Relaxed crystal structures

Li2LaCoH8 (P-3m1), relaxed in r2SCAN:
{"group": "P-3m1", "cell": {"a": 4.406, "c": 6.143}, "sites": [["Li", "2d", "1/3", "2/3", 0.397], ["La", "1a", 0, 0, 0], ["Co", "1b", 0, 0, 0.5], ["H", "2d", "1/3", "2/3", 0.0643], ["H", "6i", 0.1606, 0.8394, 0.6459]]}

Li16La7Co8InH64 (P-3m1), relaxed in r2SCAN:
{"group": "P-3m1", "cell": {"a": 8.835, "c": 12.098}, "sites": [["In", "1a", 0, 0, 0], ["La", "3e", 0.5, 0, 0], ["La", "1b", 0, 0, 0.5], ["La", "3f", 0.5, 0, 0.5], ["Co", "2c", 0, 0, 0.2205], ["Co", "6i", 0.4998, 0.5002, 0.2517], ["Li", "6i", 0.1701, 0.8299, 0.1884], ["Li", "6i", 0.166, 0.834, 0.7031], ["Li", "2d", "1/3", "2/3", 0.8039], ["Li", "2d", "1/3", "2/3", 0.3031], ["H", "6i", 0.175, 0.825, 0.0295], ["H", "6i", 0.1623, 0.8377, 0.534], ["H", "2d", "1/3", "2/3", 0.9648], ["H", "2d", "1/3", "2/3", 0.4702], ["H", "6i", 0.0774, 0.9226, 0.2995], ["H", "6i", 0.0849, 0.9151, 0.8417], ["H", "6i", 0.5808, 0.4192, 0.324], ["H", "6i", 0.5806, 0.4194, 0.8214], ["H", "12j", 0.5819, 0.9192, 0.3241], ["H", "12j", 0.5805, 0.9206, 0.8221]]}
